Relaxed structures from a DFT study of one Cr atom on free-standing monolayer 1T-PtSe2 with one Se vacancy in the upper face

They can include metastable forms and reference structures, such as a clean host or a free molecule. Learned potentials proposed many of the starting structures, and made any amorphous part.

A slab (CrPt16Se31, net moment 4 μB), relaxed in r2SCAN+rVV10:
48
Lattice="14.737 0 0 -7.3685 12.7626 0 0 0 17" pbc="T T F"
Cr 14.734 0.001 6.403
Se -0.002 2.137 7.733
Se -5.522 11.696 7.732
Se 5.517 11.696 7.733
Se 7.366 2.139 7.926
Se 3.739 2.161 7.87
Se 10.994 2.161 7.869
Se -1.845 5.332 7.913
Se 1.841 5.332 7.913
Se 5.534 5.314 7.927
Se 9.199 5.314 7.926
Se 7.366 8.443 7.87
Se -3.675 8.502 7.914
Se -0.002 8.51 7.928
Se 3.671 8.501 7.914
Se -1.831 11.695 7.913
Se 1.827 11.694 7.913
Pt 1.813 1.05 9.053
Pt 12.919 1.049 9.053
Pt 7.366 10.668 9.053
Pt 5.504 1.063 9.237
Pt 9.229 1.063 9.237
Pt 3.671 4.239 9.237
Pt 11.062 4.238 9.237
Pt -0.002 4.267 9.218
Pt 5.533 7.464 9.238
Pt 9.2 7.464 9.238
Pt -3.676 10.631 9.217
Pt 3.672 10.631 9.218
Pt 7.367 4.255 9.264
Pt -1.842 7.447 9.253
Pt 1.838 7.447 9.253
Pt -0.002 10.635 9.253
Se 3.575 0.016 10.487
Se 11.157 0.016 10.487
Se 1.8 3.092 10.487
Se 12.933 3.092 10.487
Se 5.59 9.658 10.487
Se 9.142 9.659 10.487
Se 7.367 0.01 10.56
Se 5.513 3.185 10.58
Se 9.22 3.185 10.579
Se -0.002 6.419 10.597
Se 3.69 6.378 10.56
Se 7.367 6.395 10.58
Se 11.043 6.378 10.56
Se -1.813 9.555 10.597
Se 1.809 9.555 10.597

A slab (CrPt16Se31, net moment 2 μB), relaxed in r2SCAN+rVV10:
48
Lattice="14.737 0 0 -7.3685 12.7626 0 0 0 17" pbc="T T F"
Se 10.894 2.216 7.116
Se 7.363 8.338 7.121
Se 0.01 2.118 7.195
Se 7.374 2.132 7.225
Se 3.786 2.189 7.156
Se -1.85 5.315 7.213
Se 1.845 5.318 7.212
Se 5.531 5.323 7.224
Se 9.208 5.318 7.234
Se -3.692 8.505 7.212
Se 0.002 8.511 7.208
Se 3.69 8.511 7.218
Se -5.531 11.713 7.195
Se -1.842 11.706 7.21
Se 1.846 11.707 7.218
Se 5.542 11.709 7.196
Pt 1.873 1.081 8.482
Pt 5.518 1.07 8.543
Pt 12.886 1.077 8.475
Pt 3.682 4.247 8.545
Pt -0.003 4.251 8.525
Pt 7.366 4.255 8.55
Pt 11.043 4.256 8.544
Pt -1.844 7.446 8.535
Pt 1.843 7.447 8.538
Pt 9.205 7.439 8.543
Pt -3.689 10.637 8.523
Pt 0.001 10.639 8.537
Pt 3.692 10.643 8.531
Pt 7.375 10.622 8.476
Pt 9.212 1.066 8.553
Pt 5.527 7.451 8.554
Se 11.092 0.013 9.843
Se 12.909 3.155 9.844
Se 5.554 9.604 9.845
Se 9.188 9.607 9.846
Cr 7.332 12.75 9.793
Se 1.814 3.161 9.86
Se 5.521 3.19 9.881
Se 9.209 3.193 9.88
Se -3.675 6.39 9.884
Se -0.002 6.378 9.858
Se 3.674 6.381 9.878
Se 7.368 6.383 9.88
Se -1.848 9.575 9.858
Se 1.846 9.577 9.861
Se -3.725 12.755 9.86
Se -0.008 12.757 9.879

A slab (CrPt16Se31, net moment 2 μB), relaxed in r2SCAN+rVV10:
48
Lattice="14.737 0 0 -7.3685 12.7626 0 0 0 17" pbc="T T F"
Se 3.868 2.196 7.117
Se 7.4 8.314 7.117
Se 0.018 2.101 7.191
Se 7.388 2.115 7.223
Se 10.977 2.171 7.152
Se -1.819 5.3 7.208
Se 1.878 5.298 7.211
Se 5.556 5.301 7.234
Se 9.231 5.307 7.223
Se -3.664 8.493 7.216
Se 0.026 8.493 7.206
Se 3.72 8.487 7.211
Se -5.515 11.692 7.192
Se -1.819 11.69 7.216
Se 1.868 11.688 7.208
Se 5.558 11.697 7.191
Pt 1.878 1.061 8.472
Pt 9.246 1.052 8.541
Pt 12.891 1.066 8.476
Pt 0.029 4.234 8.52
Pt 3.721 4.238 8.543
Pt 7.397 4.238 8.549
Pt 11.081 4.229 8.541
Pt -1.816 7.429 8.535
Pt 1.871 7.428 8.533
Pt 5.559 7.421 8.543
Pt -3.666 10.625 8.528
Pt 0.026 10.621 8.535
Pt 3.717 10.62 8.52
Pt 7.389 10.606 8.472
Pt 5.55 1.047 8.553
Pt 9.237 7.432 8.553
Se 1.852 3.138 9.842
Se -5.529 9.587 9.841
Se 5.577 9.59 9.842
Cr -7.308 12.727 9.789
Se -3.699 12.757 9.841
Se -1.787 3.143 9.856
Se 5.554 3.175 9.88
Se 9.243 3.172 9.879
Se -3.646 6.362 9.876
Se 0.029 6.36 9.855
Se 3.701 6.372 9.883
Se 7.396 6.365 9.88
Se -1.819 9.559 9.859
Se 1.875 9.558 9.855
Se 0.036 12.739 9.876
Se 3.753 12.738 9.856

A slab (CrPt16Se31), relaxed in r2SCAN+rVV10:
48
Lattice="14.737 0 0 -7.3685 12.7626 0 0 0 17" pbc="T T F"
Se 10.908 2.135 7.05
Se -0.019 2.199 7.103
Se 5.48 11.748 7.14
Se 3.692 2.163 7.224
Se -1.864 5.309 7.231
Se 1.815 5.337 7.241
Se -3.719 8.51 7.238
Se -0.039 8.52 7.24
Se 3.665 8.54 7.237
Se 7.357 8.48 7.23
Se -5.57 11.726 7.175
Se -1.886 11.722 7.242
Se 1.794 11.716 7.217
Se 7.302 2.138 7.252
Se 5.503 5.342 7.261
Se 9.209 5.302 7.269
Cr 12.759 1.244 8.395
Pt 1.767 1.092 8.459
Pt 9.178 1.077 8.534
Pt -3.741 10.656 8.535
Pt 3.663 10.694 8.524
Pt 7.308 10.694 8.462
Pt 5.475 1.072 8.592
Pt 11.067 4.184 8.56
Pt -0.024 4.263 8.552
Pt 3.649 4.266 8.577
Pt 7.34 4.265 8.578
Pt -1.875 7.444 8.563
Pt 9.191 7.447 8.586
Pt 1.819 7.471 8.561
Pt 5.505 7.485 8.579
Pt -0.038 10.651 8.557
Pt 14.456 0.16 9.728
Se 9.131 9.632 9.848
Se 5.511 9.668 9.849
Se 3.559 0.02 9.854
Se 7.351 0.011 9.892
Se 11.089 0.052 9.869
Se 1.784 3.158 9.857
Se 5.492 3.209 9.908
Se 9.196 3.176 9.888
Se 11.043 6.328 9.877
Se -0.022 6.392 9.89
Se 3.655 6.411 9.894
Se 7.34 6.397 9.909
Se -1.895 9.585 9.881
Se 1.829 9.614 9.873
Se -1.781 3.154 9.95

A slab (CrPt16Se31, net moment 2 μB), relaxed in r2SCAN+rVV10:
48
Lattice="14.737 0 0 -7.3685 12.7626 0 0 0 17" pbc="T T F"
Se 5.566 11.231 6.774
Se 7.402 8.123 6.976
Se 7.353 2.112 7.15
Se 10.934 2.145 7.057
Se 3.84 2.231 7.058
Se 0.05 2.306 7.122
Se 5.539 5.263 7.146
Se 3.683 8.442 7.135
Se -5.562 11.741 7.061
Se 1.827 11.687 7.115
Se 9.266 5.232 7.19
Se 1.839 5.339 7.234
Se -3.675 8.49 7.187
Se 0.003 8.504 7.199
Se -1.862 11.698 7.158
Se -1.807 5.324 7.288
Cr 14.299 0.062 7.98
Pt 7.393 10.373 8.262
Pt 1.894 1.157 8.422
Pt 3.732 10.638 8.368
Pt 9.189 1.037 8.458
Pt 5.51 1.059 8.488
Pt 3.693 4.244 8.517
Pt 7.38 4.216 8.493
Pt 5.54 7.391 8.461
Pt 9.235 7.374 8.492
Pt 1.862 7.477 8.537
Pt -3.719 10.65 8.48
Pt -0.002 10.644 8.485
Pt 11.09 4.2 8.566
Pt -1.838 7.467 8.555
Pt 12.615 1.651 8.702
Pt 0.032 4.335 8.66
Se 11.125 0.028 9.712
Se 5.57 9.561 9.701
Se 3.608 0.029 9.773
Se 9.207 3.138 9.835
Se 5.535 3.176 9.824
Se 7.376 6.342 9.814
Se 3.697 6.385 9.85
Se -1.869 9.623 9.821
Se 9.163 9.556 9.752
Se 1.897 9.654 9.804
Se -0.009 12.756 9.814
Se 1.884 3.163 9.872
Se -3.668 6.37 9.885
Se 0.03 6.478 9.922
Se -1.739 3.51 10.226

A slab (Pt16Se31), relaxed in r2SCAN+rVV10:
47
Lattice="14.737 0 0 -7.3685 12.7626 0 0 0 17" pbc="T T F"
Se -0.021 2.085 7.13
Se -5.554 11.669 7.13
Se 5.512 11.668 7.13
Se 3.69 2.108 7.186
Se 7.348 2.108 7.214
Se 11.005 2.109 7.185
Se -1.869 5.277 7.179
Se 1.829 5.277 7.179
Se 5.519 5.276 7.214
Se 9.177 5.276 7.214
Se 7.348 8.443 7.184
Se -3.714 8.472 7.179
Se -0.02 8.474 7.179
Se 3.673 8.472 7.18
Se -1.865 11.674 7.179
Se 1.824 11.674 7.18
Pt 1.79 1.011 8.419
Pt 12.905 1.011 8.419
Pt 7.348 10.637 8.419
Pt 5.483 1.028 8.527
Pt 9.213 1.028 8.527
Pt -0.02 4.207 8.484
Pt 3.651 4.202 8.527
Pt 11.046 4.202 8.527
Pt -1.866 7.409 8.502
Pt 1.825 7.409 8.502
Pt 5.516 7.431 8.527
Pt 9.181 7.432 8.527
Pt -3.716 10.608 8.484
Pt -0.02 10.605 8.503
Pt 3.675 10.608 8.484
Pt 7.348 4.221 8.557
Se 1.782 3.092 9.809
Se 12.914 3.092 9.808
Se -0.02 6.339 9.823
Se 3.665 6.347 9.834
Se 11.032 6.347 9.834
Se -1.87 9.542 9.823
Se 1.829 9.542 9.824
Se 5.542 9.604 9.808
Se 9.154 9.604 9.808
Se -3.78 12.726 9.809
Se -0.02 12.729 9.834
Se 3.739 12.727 9.808
Se 5.493 3.149 9.87
Se 9.203 3.149 9.87
Se 7.348 6.362 9.87
